Relaxed structures: SrAu2SnS4

In SrAu2SnS4, a fraction x of the Au atoms was replaced by Ag. Every composition used one cell of 8 atoms with 2 of these sites, and the atoms and the lattice relaxed.

SrAu2SnS4 (I222), relaxed in BEEF-vdW (VASP):
{"group": "I222", "cell": {"a": 6.569, "b": 7.708, "c": 8.682}, "sites": [["Au", "4h", 0, 0.2041, 0.5], ["S", "8k", 0.2099, 0.3038, 0.8422], ["Sn", "2d", 0, 0.5, 0], ["Sr", "2a", 0, 0, 0]]}

SrAu2SnS4 (I222), relaxed in r2SCAN0 (VASP):
{"group": "I222", "cell": {"a": 6.5, "b": 7.653, "c": 8.302}, "sites": [["Au", "4h", 0, 0.1973, 0.5], ["S", "8k", 0.2102, 0.3089, 0.8388], ["Sn", "2d", 0, 0.5, 0], ["Sr", "2a", 0, 0, 0]]}

SrAu2SnS4 (I222), relaxed in HSE06 (VASP):
{"group": "I222", "cell": {"a": 6.505, "b": 7.664, "c": 8.532}, "sites": [["Au", "4h", 0, 0.1991, 0.5], ["S", "8k", 0.2094, 0.3061, 0.8432], ["Sn", "2d", 0, 0.5, 0], ["Sr", "2a", 0, 0, 0]]}

SrAu2SnS4 (I222), relaxed in AM05 (SIESTA):
{"group": "I222", "cell": {"a": 6.535, "b": 7.706, "c": 7.975}, "sites": [["Au", "4h", 0, 0.1932, 0.5], ["S", "8k", 0.2113, 0.3066, 0.8271], ["Sn", "2d", 0, 0.5, 0], ["Sr", "2a", 0, 0, 0]]}

SrAgAuSnS4 (C2), relaxed in PBEsol (VASP) (doubtful: two programs disagree under PBEsol):
{"group": "C2", "cell": {"a": 9.545, "b": 7.708, "c": 6.713, "beta": 129.49}, "sites": [["Ag", "2b", 0, 0.6862, 0.5], ["Au", "2b", 0, 0.3151, 0.5], ["S", "4c", 0.1814, 0.313, 0.3822], ["S", "4c", 0.1842, 0.6871, 0.9666], ["Sn", "2a", 0, 0.4979, 0], ["Sr", "2a", 0, 0.0006, 0]]}

SrAgAuSnS4 (C2), relaxed in BEEF-vdW (VASP):
{"group": "C2", "cell": {"a": 10.103, "b": 7.742, "c": 6.846, "beta": 127.35}, "sites": [["Ag", "2b", 0, 0.6954, 0.5], ["Au", "2b", 0, 0.3059, 0.5], ["S", "4c", 0.164, 0.3077, 0.3625], ["S", "4c", 0.1693, 0.691, 0.9534], ["Sn", "2a", 0, 0.4993, 0], ["Sr", "2a", 0, 0.0018, 0]]}

SrAgAuSnS4 (C2), relaxed in r2SCAN0 (VASP):
{"group": "C2", "cell": {"a": 9.724, "b": 7.719, "c": 6.776, "beta": 128.3}, "sites": [["Ag", "2b", 0, 0.6924, 0.5], ["Au", "2b", 0, 0.3131, 0.5], ["S", "4c", 0.1695, 0.314, 0.3674], ["S", "4c", 0.176, 0.684, 0.9607], ["Sn", "2a", 0, 0.4977, 0], ["Sr", "2a", 0, 0.0008, 0]]}

SrAgAuSnS4 (C2), relaxed in HSE06 (VASP):
{"group": "C2", "cell": {"a": 9.838, "b": 7.717, "c": 6.778, "beta": 127.5}, "sites": [["Ag", "2b", 0, 0.693, 0.5], ["Au", "2b", 0, 0.3103, 0.5], ["S", "4c", 0.1651, 0.3107, 0.3616], ["S", "4c", 0.1716, 0.6874, 0.9547], ["Sn", "2a", 0, 0.4984, 0], ["Sr", "2a", 0, 0.0021, 0]]}

SrAgAuSnS4 (C2), relaxed in AM05 (SIESTA):
{"group": "C2", "cell": {"a": 9.68, "b": 7.786, "c": 6.758, "beta": 129.71}, "sites": [["Ag", "2b", 0, 0.6862, 0.5], ["Au", "2b", 0, 0.3138, 0.5], ["S", "4c", 0.1813, 0.3125, 0.3825], ["S", "4c", 0.1846, 0.6878, 0.9691], ["Sn", "2a", 0, 0.4986, 0], ["Sr", "2a", 0, 0.001, 0]]}

SrAg2SnS4 (I222), relaxed in AM05 (SIESTA):
{"group": "I222", "cell": {"a": 6.863, "b": 7.1, "c": 7.82}, "sites": [["Ag", "4j", 0, 0.5, 0.1913], ["S", "8k", 0.2041, 0.1966, 0.319], ["Sn", "2c", 0, 0, 0.5], ["Sr", "2a", 0, 0, 0]]}
